Relaxed structures from a DFT study of the reaction HfCl4 → HfCl3* + Cl* (dissociative adsorption) on bare β-Si3N4(0001)

They can include metastable forms and reference structures, such as a clean host or a free molecule. Learned potentials proposed many of the starting structures, and made any amorphous part.

A slab (H18N60Si45), relaxed in r2SCAN+rVV10 with the first 60 atoms held:
123
Lattice="13.1581 0 0 -6.5791 11.3953 0 0 0 25" pbc="T T F"
H 10.907 0.976 6
H 6.859 1.361 6
H 1.971 1.461 6
H 4.328 4.775 6
H 0.28 5.159 6
H 8.55 5.26 6
H -2.251 8.573 6
H 6.859 8.958 6
H 1.971 9.058 6
H 4.546 1.866 6.36
H -0.657 2.727 6.36
H 9.269 3.005 6.359
H -2.033 5.664 6.36
H 5.922 6.525 6.36
H 2.689 6.803 6.359
H 4.546 9.463 6.36
H -0.657 10.323 6.36
H -3.89 10.602 6.359
N 8.772 0 7.197
Si 10.487 0.212 7.197
Si 7.731 1.379 7.197
Si 1.52 2.207 7.197
N -0.203 2.392 7.197
N 4.609 2.426 7.197
N 8.752 2.779 7.197
N 2.193 3.798 7.197
Si 3.908 4.011 7.197
Si 1.152 5.177 7.197
Si 8.099 6.006 7.197
N -1.97 6.225 7.197
N 6.376 6.191 7.197
N 2.173 6.577 7.197
N -4.386 7.597 7.197
Si -2.672 7.809 7.197
Si 7.731 8.975 7.197
Si 1.52 9.804 7.197
N -0.203 9.989 7.197
N 4.609 10.023 7.197
N -4.406 10.375 7.197
N 4.386 0 8.649
N 10.985 1.02 8.649
N 1.97 1.372 8.649
N 6.783 1.406 8.649
Si 5.059 1.591 8.649
Si -1.152 2.42 8.649
Si 9.251 3.586 8.649
N -2.193 3.799 8.649
N 4.406 4.818 8.649
N 0.203 5.205 8.649
N 8.549 5.171 8.649
Si -1.52 5.389 8.649
Si 5.427 6.218 8.649
Si 2.672 7.384 8.649
N 4.386 7.597 8.649
N -2.173 8.617 8.649
N 1.97 8.969 8.649
N 6.782 9.003 8.649
Si 5.059 9.188 8.649
Si -1.152 10.017 8.649
Si -3.908 11.183 8.649
N 8.772 0 10.117
Si 10.502 0.184 10.073
Si 7.748 1.406 10.073
Si 1.487 2.208 10.073
N -0.235 2.356 10.114
N 4.656 2.417 10.114
N 8.737 2.824 10.114
N 2.193 3.798 10.117
Si 3.923 3.982 10.073
Si 1.169 5.205 10.073
Si 8.066 6.006 10.073
N -1.923 6.216 10.114
N 6.344 6.154 10.114
N 2.158 6.622 10.114
N -4.386 7.597 10.117
Si -2.656 7.781 10.073
Si 7.748 9.003 10.073
Si 1.487 9.805 10.073
N -0.235 9.953 10.114
N 4.656 10.014 10.114
N -4.421 10.42 10.114
N 10.898 1.029 11.547
N 6.818 1.326 11.547
N 2.021 1.443 11.547
N 4.318 4.827 11.547
N 0.239 5.125 11.547
N 8.6 5.242 11.547
N -2.261 8.626 11.547
N 6.818 8.923 11.547
N 2.021 9.04 11.547
N 4.386 0 11.588
Si 5.084 1.577 11.636
Si -1.176 2.405 11.636
Si 9.25 3.615 11.636
N -2.193 3.798 11.588
Si -1.495 5.375 11.636
Si 5.403 6.203 11.636
Si 2.671 7.413 11.636
N 4.386 7.597 11.588
Si 5.084 9.174 11.636
Si -1.176 10.002 11.636
Si -3.908 11.212 11.636
Si 7.958 1.469 12.795
Si 1.328 2.359 12.795
Si 3.872 3.769 12.794
Si 1.379 5.267 12.794
Si 7.907 6.158 12.794
Si -2.707 7.567 12.794
Si -5.199 9.065 12.794
Si 1.328 9.956 12.795
Si 3.872 11.366 12.794
N -0.251 2.376 13.04
N 4.647 2.393 13.04
N 8.762 2.828 13.04
N -1.932 6.191 13.04
N 6.328 6.174 13.04
N 2.183 6.626 13.04
N -0.251 9.973 13.04
N 4.647 9.99 13.04
N -4.396 10.425 13.04
N 8.772 0 13.259
N 2.193 3.798 13.259
N -4.386 7.597 13.259

A slab (Cl4H18HfN60Si45), relaxed in r2SCAN+rVV10 with the first 60 atoms held:
128
Lattice="13.1581 0 0 -6.5791 11.3953 0 0 0 25" pbc="T T F"
H 10.907 0.976 6
H 6.859 1.361 6
H 1.971 1.461 6
H 4.328 4.775 6
H 0.28 5.159 6
H 8.55 5.26 6
H -2.251 8.573 6
H 6.859 8.958 6
H 1.971 9.058 6
H 4.546 1.866 6.36
H -0.657 2.727 6.36
H 9.269 3.005 6.359
H -2.033 5.664 6.36
H 5.922 6.525 6.36
H 2.689 6.803 6.359
H 4.546 9.463 6.36
H -0.657 10.323 6.36
H -3.89 10.602 6.359
N 8.772 0 7.197
Si 10.487 0.212 7.197
Si 7.731 1.379 7.197
Si 1.52 2.207 7.197
N -0.203 2.392 7.197
N 4.609 2.426 7.197
N 8.752 2.779 7.197
N 2.193 3.798 7.197
Si 3.908 4.011 7.197
Si 1.152 5.177 7.197
Si 8.099 6.006 7.197
N -1.97 6.225 7.197
N 6.376 6.191 7.197
N 2.173 6.577 7.197
N -4.386 7.597 7.197
Si -2.672 7.809 7.197
Si 7.731 8.975 7.197
Si 1.52 9.804 7.197
N -0.203 9.989 7.197
N 4.609 10.023 7.197
N -4.406 10.375 7.197
N 4.386 0 8.649
N 10.985 1.02 8.649
N 1.97 1.372 8.649
N 6.783 1.406 8.649
Si 5.059 1.591 8.649
Si -1.152 2.42 8.649
Si 9.251 3.586 8.649
N -2.193 3.799 8.649
N 4.406 4.818 8.649
N 0.203 5.205 8.649
N 8.549 5.171 8.649
Si -1.52 5.389 8.649
Si 5.427 6.218 8.649
Si 2.672 7.384 8.649
N 4.386 7.597 8.649
N -2.173 8.617 8.649
N 1.97 8.969 8.649
N 6.782 9.003 8.649
Si 5.059 9.188 8.649
Si -1.152 10.017 8.649
Si -3.908 11.183 8.649
Si 10.488 0.198 10.076
Si 7.743 1.405 10.075
Si 1.491 2.204 10.075
N -0.242 2.367 10.122
N 4.653 2.413 10.102
N 8.75 2.825 10.122
N 2.193 3.806 10.121
Si 3.934 3.965 10.103
Si 1.164 5.186 10.076
Si 8.085 6.012 10.076
N -1.929 6.203 10.122
N 6.357 6.183 10.093
N 2.176 6.597 10.093
N 8.766 7.593 10.121
Si -2.655 7.786 10.074
Si 7.757 9.022 10.102
Si 1.467 9.804 10.103
N -0.236 9.957 10.102
N 4.625 10.01 10.093
N -4.417 10.42 10.102
N 2.199 11.392 10.121
N 4.386 0 11.531
N 6.808 1.316 11.519
N 2.035 1.439 11.519
Si 5.402 6.154 11.532
Si 2.628 7.438 11.533
N -2.265 8.64 11.519
Si 5.127 9.198 11.531
N 10.97 0.923 11.603
Si 5.069 1.566 11.63
N -2.193 3.798 11.615
N 4.396 4.779 11.578
N 0.295 5.24 11.603
N 8.472 5.232 11.603
N 4.386 7.597 11.627
N 1.941 8.998 11.577
N 6.821 9.014 11.577
Si -1.178 10.02 11.63
Si -3.891 11.204 11.63
Si -1.167 2.389 11.668
Si 9.231 3.615 11.668
Si -1.485 5.391 11.668
Si 7.927 1.433 12.777
Si 1.375 2.35 12.777
Si 1.503 5.232 12.803
Si 7.875 6.282 12.804
Si -2.723 7.613 12.777
Si 3.78 11.276 12.804
N -0.207 2.391 13.036
N 4.707 2.361 13.031
N 8.752 2.783 13.037
Si 4.037 3.822 13.025
N -1.967 6.222 13.036
N 6.241 6.445 13.01
N 2.46 6.567 13.01
Si 7.83 9.181 13.024
Si 1.292 9.786 13.025
N 4.458 9.779 13.01
N -0.309 9.936 13.031
N -4.398 10.493 13.032
N 2.246 3.769 13.223
N -4.387 7.657 13.224
N 2.142 11.365 13.223
Hf 4.391 7.599 13.982
Cl 4.481 4.927 14.774
Cl 2.028 8.85 14.774
Cl 6.65 9.011 14.775
Cl 4.386 7.596 16.347

A slab (Cl4H18HfN60Si45), relaxed in r2SCAN+rVV10 with the first 60 atoms held:
128
Lattice="13.1581 0 0 -6.5791 11.3953 0 0 0 25" pbc="T T F"
H 10.907 0.976 6
H 6.859 1.361 6
H 1.971 1.461 6
H 4.328 4.775 6
H 0.28 5.159 6
H 8.55 5.26 6
H -2.251 8.573 6
H 6.859 8.958 6
H 1.971 9.058 6
H 4.546 1.866 6.36
H -0.657 2.727 6.36
H 9.268 3.005 6.359
H -2.033 5.664 6.36
H 5.922 6.525 6.36
H 2.69 6.803 6.359
H 4.546 9.463 6.36
H -0.657 10.323 6.36
H -3.89 10.602 6.359
N 8.772 0 7.197
Si 10.487 0.212 7.197
Si 7.731 1.378 7.197
Si 1.52 2.207 7.197
N -0.203 2.392 7.197
N 4.609 2.426 7.197
N 8.752 2.779 7.197
N 2.193 3.798 7.197
Si 3.908 4.011 7.197
Si 1.152 5.177 7.197
Si 8.099 6.006 7.197
N -1.97 6.225 7.197
N 6.376 6.19 7.197
N 2.173 6.577 7.197
N -4.386 7.597 7.197
Si -2.672 7.809 7.197
Si 7.731 8.975 7.197
Si 1.52 9.804 7.197
N -0.203 9.989 7.197
N 4.609 10.023 7.197
N -4.406 10.375 7.197
N 4.386 0 8.649
N 10.985 1.02 8.649
N 1.97 1.372 8.649
N 6.782 1.406 8.649
Si 5.059 1.591 8.649
Si -1.152 2.42 8.649
Si 9.251 3.586 8.649
N -2.193 3.798 8.649
N 4.406 4.818 8.649
N 0.203 5.205 8.649
N 8.549 5.171 8.649
Si -1.52 5.39 8.649
Si 5.427 6.218 8.649
Si 2.672 7.384 8.649
N 4.386 7.597 8.649
N -2.173 8.617 8.649
N 1.97 8.969 8.649
N 6.782 9.003 8.649
Si 5.059 9.188 8.649
Si -1.152 10.017 8.649
Si -3.908 11.183 8.649
Si 10.488 0.198 10.076
Si 7.743 1.405 10.075
Si 1.491 2.205 10.075
N -0.242 2.367 10.122
N 4.653 2.413 10.103
N 8.75 2.825 10.122
N 2.193 3.806 10.121
Si 3.934 3.965 10.103
Si 1.164 5.186 10.076
Si 8.085 6.012 10.076
N -1.929 6.204 10.122
N 6.356 6.183 10.093
N 2.176 6.597 10.093
N 8.766 7.594 10.121
Si -2.655 7.786 10.075
Si 7.757 9.022 10.103
Si 1.467 9.804 10.103
N -0.237 9.957 10.103
N 4.625 10.01 10.093
N -4.417 10.42 10.103
N 2.199 11.392 10.121
N 4.386 0 11.532
N 6.808 1.316 11.519
N 2.035 1.439 11.519
Si 5.402 6.155 11.532
Si 2.628 7.438 11.533
N -2.265 8.64 11.519
Si 5.127 9.199 11.532
N 10.97 0.923 11.603
Si 5.069 1.566 11.63
N -2.193 3.798 11.616
N 4.396 4.779 11.578
N 0.295 5.24 11.603
N 8.472 5.232 11.603
N 4.386 7.597 11.627
N 1.941 8.997 11.578
N 6.821 9.014 11.577
Si -1.178 10.02 11.63
Si -3.891 11.204 11.63
Si -1.167 2.389 11.669
Si 9.231 3.615 11.669
Si -1.485 5.391 11.668
Si 7.928 1.432 12.777
Si 1.375 2.351 12.777
Si 1.503 5.232 12.804
Si 7.875 6.282 12.804
Si -2.723 7.612 12.777
Si 3.781 11.276 12.805
N -0.207 2.39 13.037
N 4.707 2.361 13.032
N 8.752 2.783 13.037
Si 4.037 3.822 13.025
N -1.967 6.222 13.036
N 6.24 6.445 13.01
N 2.459 6.567 13.01
Si 7.83 9.182 13.024
Si 1.292 9.786 13.025
N 4.459 9.78 13.01
N -0.309 9.936 13.032
N -4.399 10.493 13.032
N 2.245 3.769 13.223
N -4.387 7.657 13.223
N 2.142 11.364 13.223
Hf 4.394 7.597 13.983
Cl 4.481 4.928 14.775
Cl 2.029 8.851 14.774
Cl 6.65 9.01 14.775
Cl 4.386 7.596 16.349

A slab (Cl4H18HfN60Si45), relaxed in r2SCAN+rVV10 with the first 60 atoms held:
128
Lattice="13.1581 0 0 -6.5791 11.3953 0 0 0 25" pbc="T T F"
H 10.907 0.976 6
H 6.859 1.361 6
H 1.971 1.461 6
H 4.328 4.775 6
H 0.28 5.159 6
H 8.55 5.26 6
H -2.251 8.573 6
H 6.859 8.958 6
H 1.971 9.058 6
H 4.546 1.866 6.36
H -0.657 2.727 6.36
H 9.269 3.005 6.359
H -2.033 5.664 6.36
H 5.922 6.525 6.36
H 2.689 6.803 6.359
H 4.546 9.463 6.36
H -0.657 10.323 6.36
H -3.89 10.602 6.359
N 8.772 0 7.197
Si 10.487 0.212 7.197
Si 7.731 1.379 7.197
Si 1.52 2.207 7.197
N -0.203 2.392 7.197
N 4.609 2.426 7.197
N 8.752 2.779 7.197
N 2.193 3.798 7.197
Si 3.908 4.011 7.197
Si 1.152 5.177 7.197
Si 8.099 6.006 7.197
N -1.97 6.225 7.197
N 6.376 6.191 7.197
N 2.173 6.577 7.197
N -4.386 7.597 7.197
Si -2.672 7.809 7.197
Si 7.731 8.975 7.197
Si 1.52 9.804 7.197
N -0.203 9.989 7.197
N 4.609 10.023 7.197
N -4.406 10.375 7.197
N 4.386 0 8.649
N 10.985 1.02 8.649
N 1.97 1.372 8.649
N 6.783 1.406 8.649
Si 5.059 1.591 8.649
Si -1.152 2.42 8.649
Si 9.251 3.586 8.649
N -2.193 3.799 8.649
N 4.406 4.818 8.649
N 0.203 5.205 8.649
N 8.549 5.171 8.649
Si -1.52 5.389 8.649
Si 5.427 6.218 8.649
Si 2.672 7.384 8.649
N 4.386 7.597 8.649
N -2.173 8.617 8.649
N 1.97 8.969 8.649
N 6.782 9.003 8.649
Si 5.059 9.188 8.649
Si -1.152 10.017 8.649
Si -3.908 11.183 8.649
N 8.781 0.014 10.118
Si 10.496 0.226 10.126
Si 7.737 1.407 10.08
Si 1.488 2.194 10.082
N -0.237 2.369 10.116
N 4.657 2.405 10.117
N 8.745 2.826 10.119
N 2.193 3.797 10.134
Si 3.934 3.955 10.104
Si 1.156 5.171 10.072
Si 8.101 6.012 10.072
N -1.929 6.209 10.121
N 6.371 6.183 10.073
N 2.176 6.577 10.067
N -4.387 7.598 10.131
Si -2.647 7.792 10.08
Si 7.764 9.026 10.1
Si 1.475 9.828 10.089
N -0.236 9.964 10.108
N 4.614 10.023 10.068
N -4.408 10.424 10.116
N 6.812 1.306 11.535
N 2.053 1.438 11.533
Si 5.424 6.137 11.496
Si 2.6 7.433 11.479
N -2.264 8.649 11.532
N 1.961 8.996 11.539
Si 5.114 9.231 11.483
N -2.194 3.799 11.601
N 4.4 4.789 11.569
N 8.482 5.227 11.595
N 0.291 5.266 11.595
N 4.388 7.584 11.583
N 6.807 9.015 11.566
N -2.181 11.392 11.613
N 11.026 0.901 11.655
Si 5.083 1.58 11.667
Si -1.162 2.389 11.669
Si 9.236 3.601 11.666
Si -1.492 5.388 11.666
Si -1.149 10.012 11.661
Si -3.891 11.197 11.663
Si 7.981 1.386 12.767
Si 1.421 2.4 12.772
Si 1.498 5.257 12.793
Si 7.88 6.269 12.788
Si -2.734 7.613 12.781
N -0.153 2.536 12.994
N 8.746 2.775 13.026
Si 4.053 3.883 13.044
N -1.989 6.217 13.034
N 6.248 6.45 12.958
N 2.447 6.601 12.963
Si 7.796 9.153 13.021
N 4.445 9.728 12.957
Si 1.369 9.818 12.979
N -0.241 9.874 13.047
N 4.715 2.417 13.057
N -4.445 10.473 13.056
Si 3.953 11.389 13.093
N 2.282 3.823 13.244
N -4.405 7.653 13.239
N 2.196 11.333 13.183
Hf 4.377 7.735 13.725
Cl 11.232 0.76 14.83
Cl 4.442 5.138 14.827
Cl 2.289 8.817 14.851
Cl 6.528 8.839 14.852

A slab (Cl4H18HfN60Si45), relaxed in r2SCAN+rVV10 with the first 60 atoms held:
128
Lattice="13.1581 0 0 -6.5791 11.3953 0 0 0 25" pbc="T T F"
H 10.907 0.976 6
H 6.859 1.361 6
H 1.971 1.461 6
H 4.328 4.775 6
H 0.28 5.159 6
H 8.55 5.26 6
H -2.251 8.573 6
H 6.859 8.958 6
H 1.971 9.058 6
H 4.546 1.866 6.36
H -0.657 2.727 6.36
H 9.269 3.005 6.359
H -2.033 5.664 6.36
H 5.922 6.525 6.36
H 2.689 6.803 6.359
H 4.546 9.463 6.36
H -0.657 10.323 6.36
H -3.89 10.602 6.359
N 8.772 0 7.197
Si 10.487 0.212 7.197
Si 7.731 1.379 7.197
Si 1.52 2.207 7.197
N -0.203 2.392 7.197
N 4.609 2.426 7.197
N 8.752 2.779 7.197
N 2.193 3.798 7.197
Si 3.908 4.011 7.197
Si 1.152 5.177 7.197
Si 8.099 6.006 7.197
N -1.97 6.225 7.197
N 6.376 6.191 7.197
N 2.173 6.577 7.197
N -4.386 7.597 7.197
Si -2.672 7.809 7.197
Si 7.731 8.975 7.197
Si 1.52 9.804 7.197
N -0.203 9.989 7.197
N 4.609 10.023 7.197
N -4.406 10.375 7.197
N 4.386 0 8.649
N 10.985 1.02 8.649
N 1.97 1.372 8.649
N 6.783 1.406 8.649
Si 5.059 1.591 8.649
Si -1.152 2.42 8.649
Si 9.251 3.586 8.649
N -2.193 3.799 8.649
N 4.406 4.818 8.649
N 0.203 5.205 8.649
N 8.549 5.171 8.649
Si -1.52 5.389 8.649
Si 5.427 6.218 8.649
Si 2.672 7.384 8.649
N 4.386 7.597 8.649
N -2.173 8.617 8.649
N 1.97 8.969 8.649
N 6.782 9.003 8.649
Si 5.059 9.188 8.649
Si -1.152 10.017 8.649
Si -3.908 11.183 8.649
N 8.784 0.007 10.115
Si 10.501 0.219 10.128
Si 7.751 1.403 10.072
Si 1.478 2.191 10.082
N -0.241 2.373 10.118
N 4.652 2.405 10.111
N 8.747 2.828 10.118
N 2.188 3.794 10.131
Si 3.919 3.95 10.057
Si 1.157 5.182 10.077
Si 8.09 6.012 10.077
N -1.924 6.211 10.12
N 6.357 6.173 10.091
N 2.183 6.579 10.078
N 8.767 7.596 10.121
Si -2.653 7.791 10.078
Si 7.754 9.02 10.107
Si 1.478 9.817 10.099
N -0.235 9.959 10.105
N 4.618 10.018 10.078
N -4.418 10.425 10.112
N 6.822 1.319 11.525
N 2.049 1.441 11.539
N 4.378 4.779 11.528
Si 5.411 6.148 11.531
Si 2.62 7.429 11.506
N -2.276 8.645 11.531
Si 5.1 9.223 11.511
N 11.019 0.919 11.649
Si 5.109 1.545 11.629
N 10.957 3.81 11.599
N 8.471 5.234 11.6
N 0.295 5.256 11.605
N 4.39 7.58 11.611
N 1.954 8.985 11.552
N 6.801 8.996 11.574
N -2.183 11.387 11.58
Si -1.178 2.4 11.663
Si 9.226 3.614 11.666
Si -1.495 5.395 11.669
Si -1.152 10 11.652
Si -3.891 11.189 11.65
Si 7.988 1.4 12.765
Si 1.397 2.363 12.796
Si 3.953 3.737 12.811
Si 1.491 5.261 12.812
Si 7.846 6.246 12.815
Si -2.757 7.605 12.775
N -0.169 2.561 12.997
N 8.727 2.8 13.029
N -1.984 6.224 13.035
N 6.205 6.355 13.029
N 2.472 6.568 12.988
Si 7.791 9.159 13.029
Si 1.361 9.828 12.993
N 4.449 9.769 12.974
N -0.252 9.903 13.033
N -4.434 10.472 13.041
Si 10.527 0.015 13.095
N 4.699 2.354 13.053
N 8.731 7.637 13.226
N 2.191 11.353 13.164
N 2.284 3.805 13.272
Hf 4.368 7.784 13.85
Cl 11.195 0.818 14.83
Cl 2.163 8.871 14.801
Cl 6.593 8.935 14.825
Cl 4.326 6.444 15.798

A slab (Cl4H18HfN60Si45), relaxed in r2SCAN+rVV10 with the first 60 atoms held:
128
Lattice="13.1581 0 0 -6.5791 11.3953 0 0 0 25" pbc="T T F"
H 10.907 0.976 6
H 6.859 1.361 6
H 1.971 1.461 6
H 4.328 4.775 6
H 0.28 5.159 6
H 8.55 5.26 6
H -2.251 8.573 6
H 6.859 8.958 6
H 1.971 9.058 6
H 4.546 1.866 6.36
H -0.657 2.727 6.36
H 9.268 3.005 6.359
H -2.033 5.664 6.36
H 5.922 6.525 6.36
H 2.69 6.803 6.359
H 4.546 9.463 6.36
H -0.657 10.323 6.36
H -3.89 10.602 6.359
N 8.772 0 7.197
Si 10.487 0.212 7.197
Si 7.731 1.378 7.197
Si 1.52 2.207 7.197
N -0.203 2.392 7.197
N 4.609 2.426 7.197
N 8.752 2.779 7.197
N 2.193 3.798 7.197
Si 3.908 4.011 7.197
Si 1.152 5.177 7.197
Si 8.099 6.006 7.197
N -1.97 6.225 7.197
N 6.376 6.19 7.197
N 2.173 6.577 7.197
N -4.386 7.597 7.197
Si -2.672 7.809 7.197
Si 7.731 8.975 7.197
Si 1.52 9.804 7.197
N -0.203 9.989 7.197
N 4.609 10.023 7.197
N -4.406 10.375 7.197
N 4.386 0 8.649
N 10.985 1.02 8.649
N 1.97 1.372 8.649
N 6.782 1.406 8.649
Si 5.059 1.591 8.649
Si -1.152 2.42 8.649
Si 9.251 3.586 8.649
N -2.193 3.798 8.649
N 4.406 4.818 8.649
N 0.203 5.205 8.649
N 8.549 5.171 8.649
Si -1.52 5.39 8.649
Si 5.427 6.218 8.649
Si 2.672 7.384 8.649
N 4.386 7.597 8.649
N -2.173 8.617 8.649
N 1.97 8.969 8.649
N 6.782 9.003 8.649
Si 5.059 9.188 8.649
Si -1.152 10.017 8.649
Si -3.908 11.183 8.649
Si 10.458 0.208 10.08
Si 7.729 1.395 10.073
Si 1.529 2.222 10.084
N -0.207 2.348 10.108
N 4.633 2.411 10.109
N 8.743 2.81 10.108
N 2.215 3.814 10.114
Si 3.942 3.993 10.076
Si 1.184 5.207 10.062
Si 8.074 5.989 10.073
N -1.923 6.207 10.121
N 6.352 6.158 10.112
N 2.173 6.622 10.113
N 8.776 7.572 10.102
Si -2.661 7.778 10.067
Si 7.741 8.958 10.08
Si 1.482 9.791 10.127
N -0.244 9.957 10.117
N 4.653 10.042 10.105
N -4.446 10.398 10.104
N 2.17 11.392 10.099
N 10.809 1.1 11.526
N 6.746 1.333 11.517
N 2.121 1.467 11.526
N 4.364 4.862 11.539
N 0.237 5.074 11.524
N 8.654 5.203 11.527
N -2.299 8.651 11.526
N 6.803 8.809 11.529
Si 5.022 1.568 11.637
Si -1.158 2.354 11.579
Si 9.271 3.556 11.641
Si -1.48 5.365 11.635
Si 5.439 6.249 11.643
Si 2.672 7.44 11.635
N 2.019 9.038 11.597
Si 5.107 9.21 11.574
Si -3.95 11.201 11.578
N -2.144 3.764 11.674
N 4.399 7.649 11.656
Si -1.155 9.996 11.655
N -2.247 11.361 11.66
Si 7.889 1.42 12.757
Si 3.864 3.835 12.785
Si 1.374 5.27 12.753
Si 8 6.122 12.781
Si -2.618 7.573 12.778
Si 10.358 0.204 12.937
N -0.098 1.899 12.9
Si 7.778 8.893 12.947
N 4.963 10.363 12.881
N -4.879 10.517 12.9
Si 1.567 2.241 12.956
N 4.569 2.417 13.025
N 8.715 2.777 13.017
N -1.847 6.197 13.043
N 6.418 6.217 13.018
N 2.248 6.568 12.997
N -0.284 9.864 13.04
Si 1.342 9.755 13.072
N 2.105 11.372 13.138
N 2.176 3.832 13.218
N -4.288 7.569 13.216
Hf 6.545 11.379 13.755
Cl 2.152 8.965 14.792
Cl 10.972 0.983 14.887
Cl 1.962 1.354 14.887
Cl 6.78 8.977 14.864
